Relaxed structures: I4/mcm Hf2Ge(101) on 4H SiC(11-20)

4 cells of Hf2Ge(101) on 2 of SiC(11-20), with [1-1-1] along [1-100]; the film is strained by −0.3% and −3.0% in the plane and +1.1% along its normal. The learned potential PET-MAD placed the film on the substrate, for up to three pairs of terminations. DFT then relaxed up to 6 Å on each side of the interface, with the rest of the substrate held and the rest of the film rigid, and the same atoms of each slab alone.

The interface (96 C, 24 Ge, 48 Hf and 96 Si atoms), relaxed in r2SCAN+rVV10:
264
Lattice="5.3243 0 0 0 20.1256 0 0 0 43.2" pbc="T T F"
C 2.645 1.851 6.8
C 2.679 6.88 6.804
C 2.645 11.914 6.8
C 2.679 16.943 6.804
C 0.902 4.351 6.882
C 4.418 9.383 6.883
C 0.902 14.413 6.882
C 4.418 19.446 6.883
Si 2.85 0.123 7.042
Si 2.468 5.153 7.045
Si 2.85 10.186 7.042
Si 2.468 15.216 7.045
Si 1.081 2.62 7.069
Si 4.242 7.652 7.071
Si 1.081 12.683 7.069
Si 4.242 17.715 7.071
C 5.302 1.866 8.338
Si 3.545 2.509 8.291
C 3.55 4.388 8.336
Si 5.302 5.022 8.317
C 0.02 6.898 8.338
Si 1.777 7.544 8.292
C 1.769 9.423 8.335
Si 0.018 10.053 8.319
C 5.302 11.929 8.338
Si 3.545 12.572 8.291
C 3.55 14.45 8.336
Si 5.302 15.085 8.317
C 0.02 16.961 8.338
Si 1.777 17.607 8.292
C 1.769 19.485 8.335
Si 0.018 20.116 8.319
C 2.665 1.886 9.876
Si 0.885 2.518 9.906
C 0.871 4.41 9.888
Si 2.649 5.029 9.903
C 2.658 6.919 9.875
Si 4.438 7.549 9.907
C 4.45 9.441 9.891
Si 2.672 10.06 9.903
C 2.665 11.949 9.876
Si 0.885 12.581 9.906
C 0.871 14.473 9.888
Si 2.649 15.092 9.903
C 2.658 16.982 9.875
Si 4.438 17.612 9.907
C 4.45 19.504 9.891
Si 2.672 20.123 9.903
C 5.322 1.882 11.427
Si 3.547 2.513 11.42
C 3.547 4.406 11.424
Si 5.322 5.027 11.426
C 0.002 6.913 11.427
Si 1.776 7.545 11.421
C 1.777 9.437 11.424
Si 0.002 10.059 11.427
C 5.322 11.945 11.427
Si 3.547 12.576 11.42
C 3.547 14.469 11.424
Si 5.322 15.09 11.426
C 0.002 16.976 11.427
Si 1.776 17.608 11.421
C 1.777 19.5 11.424
Si 0.002 20.122 11.427
Si 2.662 -0.001 12.961
C 2.662 1.884 12.961
Si 0.887 2.515 12.961
C 0.887 4.407 12.961
Si 2.662 5.03 12.961
C 2.662 6.916 12.961
Si 4.437 7.546 12.961
C 4.437 9.438 12.961
Si 2.662 10.062 12.961
C 2.662 11.947 12.961
Si 0.887 12.578 12.961
C 0.887 14.47 12.961
Si 2.662 15.093 12.961
C 2.662 16.979 12.961
Si 4.437 17.609 12.961
C 4.437 19.501 12.961
Si 0 -0.001 14.498
C 0 1.884 14.498
Si 3.549 2.515 14.498
C 3.549 4.407 14.498
Si 0 5.03 14.498
C 0 6.916 14.498
Si 1.775 7.546 14.498
C 1.775 9.438 14.498
Si 0 10.062 14.498
C 0 11.947 14.498
Si 3.549 12.578 14.498
C 3.549 14.47 14.498
Si 0 15.093 14.498
C 0 16.979 14.498
Si 1.775 17.609 14.498
C 1.775 19.501 14.498
Si 2.662 -0.001 16.035
C 2.662 1.884 16.035
Si 0.887 2.515 16.035
C 0.887 4.407 16.035
Si 2.662 5.03 16.035
C 2.662 6.916 16.035
Si 4.437 7.546 16.035
C 4.437 9.438 16.035
Si 2.662 10.062 16.035
C 2.662 11.947 16.035
Si 0.887 12.578 16.035
C 0.887 14.47 16.035
Si 2.662 15.093 16.035
C 2.662 16.979 16.035
Si 4.437 17.609 16.035
C 4.437 19.501 16.035
Si 0 -0.001 17.572
C 0 1.884 17.572
Si 3.549 2.515 17.572
C 3.549 4.407 17.572
Si 0 5.03 17.572
C 0 6.916 17.572
Si 1.775 7.546 17.572
C 1.775 9.438 17.572
Si 0 10.062 17.572
C 0 11.947 17.572
Si 3.549 12.578 17.572
C 3.549 14.47 17.572
Si 0 15.093 17.572
C 0 16.979 17.572
Si 1.775 17.609 17.572
C 1.775 19.501 17.572
Si 2.647 0.003 19.112
C 2.652 1.888 19.098
Si 0.881 2.522 19.103
C 0.887 4.414 19.108
Si 2.662 5.034 19.119
C 2.66 6.921 19.12
Si 4.439 7.549 19.122
C 4.454 9.441 19.117
Si 2.676 10.057 19.12
C 2.682 11.943 19.117
Si 0.905 12.57 19.121
C 0.89 14.463 19.113
Si 2.664 15.087 19.11
C 2.663 16.972 19.087
Si 4.43 17.608 19.096
C 4.419 19.501 19.102
Si 5.295 0.011 20.631
C 5.309 1.895 20.628
Si 3.541 2.514 20.626
Si 0.003 5.041 20.645
C 3.551 14.458 20.65
Si 5.319 15.091 20.642
C 5.322 16.976 20.622
Si 1.758 17.61 20.593
C 1.74 19.494 20.642
C 3.552 4.408 20.667
C 5.314 6.924 20.676
Si 1.774 7.545 20.671
C 1.806 9.441 20.68
Si 0.033 10.06 20.655
C 0.048 11.943 20.682
Si 3.591 12.571 20.652
C 2.602 1.85 22.113
C 2.694 16.956 22.071
Si 0.86 2.542 22.172
C 0.907 4.424 22.164
Si 2.672 5.021 22.222
C 2.642 6.905 22.22
Si 4.421 7.542 22.236
C 4.472 9.436 22.186
Si 2.718 10.078 22.223
C 2.751 11.959 22.213
Si 0.957 12.558 22.241
C 0.885 14.455 22.202
Si 2.66 15.078 22.197
Si 4.442 17.634 22.155
C 4.368 19.509 22.159
Si 2.589 20.093 22.22
Si 0 0.073 23.603
Si 5.221 15.172 23.642
Si 1.89 17.549 23.587
C 0.021 1.913 23.682
Si 3.407 2.394 23.668
C 3.579 4.348 23.743
Si 5.314 5.057 23.667
Si 1.672 7.543 23.744
C 1.834 9.419 23.746
Si 0.051 10.029 23.737
Si 3.769 12.637 23.705
C 5.289 17.02 23.663
C 5.226 6.952 23.831
C 0.178 11.972 23.845
C 3.477 14.514 23.792
C 1.698 19.487 23.77
Hf 3.71 8.154 25.339
Hf 1.855 13.135 25.326
Ge 3.062 5.29 25.548
Hf 0.646 18.195 25.549
Hf 4.842 3.138 25.553
Ge 1.997 10.343 25.651
Hf 1.831 1.083 25.799
Hf 3.278 16.129 25.77
Ge 4.366 0.232 25.87
Ge 0.617 15.422 25.934
Hf 0.573 6.173 26.048
Hf 4.601 11.262 26.002
Hf 1.981 3.559 27.518
Hf 0.663 8.645 27.529
Hf 4.636 13.671 27.592
Hf 3.276 18.603 27.582
Ge 3.338 9.441 27.781
Ge 1.999 14.475 27.808
Ge 4.645 4.426 27.882
Ge 0.638 19.55 27.858
Hf 3.231 6.724 28.162
Hf 1.836 11.746 28.169
Hf 4.515 1.695 28.254
Hf 0.505 16.786 28.286
Hf 0.736 6.14 29.532
Hf 4.695 11.155 29.524
Hf 2.035 1.092 29.56
Hf 3.35 16.164 29.566
Ge 0.582 3.418 29.93
Ge 4.574 8.434 29.918
Ge 3.23 13.44 29.939
Ge 1.909 18.498 29.958
Hf 3.244 4.179 30.281
Hf 1.924 9.207 30.256
Hf 0.58 14.232 30.275
Hf 4.57 19.269 30.284
Hf 4.572 1.651 31.636
Hf 3.241 6.683 31.636
Hf 1.91 11.714 31.636
Hf 0.579 16.746 31.636
Ge 1.91 2.42 32.015
Ge 0.579 7.451 32.015
Ge 4.572 12.482 32.015
Ge 3.241 17.514 32.015
Hf 0.459 4.732 32.394
Hf 4.452 9.764 32.394
Hf 3.121 14.795 32.394
Hf 1.79 19.826 32.394
Hf 3.315 4.128 33.715
Hf 1.984 9.159 33.715
Hf 0.653 14.191 33.715
Hf 4.646 19.222 33.715
Ge 3.204 1.4 34.053
Ge 1.873 6.432 34.053
Ge 0.542 11.463 34.053
Ge 4.535 16.494 34.053
Hf 0.526 2.184 34.503
Hf 4.52 7.215 34.503
Hf 3.189 12.246 34.503
Hf 1.858 17.278 34.503
Hf 0.406 4.766 35.68
Hf 4.399 9.797 35.68
Hf 3.068 14.828 35.68
Hf 1.737 19.86 35.68
Ge 4.453 0.392 36.338
Ge 3.122 5.423 36.338
Ge 1.791 10.455 36.338
Ge 0.46 15.486 36.338
Hf 3.114 2.767 36.406
Hf 1.783 7.798 36.406
Hf 0.452 12.83 36.406
Hf 4.445 17.861 36.406

The strained slab of I4/mcm Hf2Ge(101) alone (24 Ge and 48 Hf atoms), relaxed in r2SCAN+rVV10:
72
Lattice="5.3243 0 0 0 20.1256 0 0 0 24" pbc="T T F"
Ge 4.674 0.393 6.584
Hf 4.857 3.089 6.583
Ge 3.343 5.423 6.584
Hf 3.523 8.12 6.582
Ge 2.012 10.455 6.584
Hf 2.193 13.152 6.582
Ge 0.681 15.487 6.584
Hf 0.862 18.183 6.582
Hf 2.073 1.098 7.286
Hf 0.741 6.129 7.286
Hf 4.735 11.16 7.286
Hf 3.404 16.192 7.286
Hf 1.992 3.675 8.466
Hf 0.661 8.706 8.465
Hf 4.654 13.738 8.465
Hf 3.323 18.77 8.466
Ge 4.638 4.457 8.908
Ge 3.307 9.488 8.908
Ge 1.976 14.52 8.908
Ge 0.644 19.551 8.908
Hf 4.534 1.729 9.239
Hf 3.202 6.76 9.238
Hf 1.871 11.792 9.239
Hf 0.54 16.823 9.238
Hf 2.073 1.113 10.574
Hf 0.742 6.144 10.575
Hf 4.735 11.176 10.574
Hf 3.404 16.207 10.574
Ge 0.621 3.433 10.937
Ge 4.614 8.465 10.936
Ge 3.283 13.496 10.937
Ge 1.951 18.527 10.937
Hf 3.295 4.181 11.348
Hf 1.964 9.212 11.347
Hf 0.633 14.244 11.348
Hf 4.626 19.275 11.348
Hf 4.59 1.673 12.655
Hf 3.259 6.704 12.655
Hf 1.928 11.736 12.655
Hf 0.597 16.767 12.655
Ge 1.927 2.441 13.034
Ge 0.596 7.472 13.034
Ge 4.59 12.504 13.034
Ge 3.259 17.535 13.034
Hf 0.476 4.754 13.413
Hf 4.469 9.785 13.413
Hf 3.138 14.816 13.413
Hf 1.807 19.848 13.413
Hf 3.333 4.149 14.735
Hf 2.002 9.181 14.735
Hf 0.67 14.212 14.735
Hf 4.664 19.244 14.735
Ge 3.221 1.422 15.072
Ge 1.89 6.453 15.072
Ge 0.559 11.484 15.072
Ge 4.553 16.516 15.072
Hf 0.544 2.205 15.522
Hf 4.537 7.237 15.522
Hf 3.206 12.268 15.522
Hf 1.875 17.299 15.522
Hf 0.423 4.787 16.699
Hf 4.416 9.818 16.699
Hf 3.085 14.85 16.699
Hf 1.754 19.881 16.699
Ge 4.471 0.413 17.357
Hf 3.131 2.788 17.425
Ge 3.139 5.445 17.357
Hf 1.8 7.82 17.425
Ge 1.808 10.476 17.357
Hf 0.469 12.851 17.425
Ge 0.477 15.508 17.357
Hf 4.462 17.882 17.425
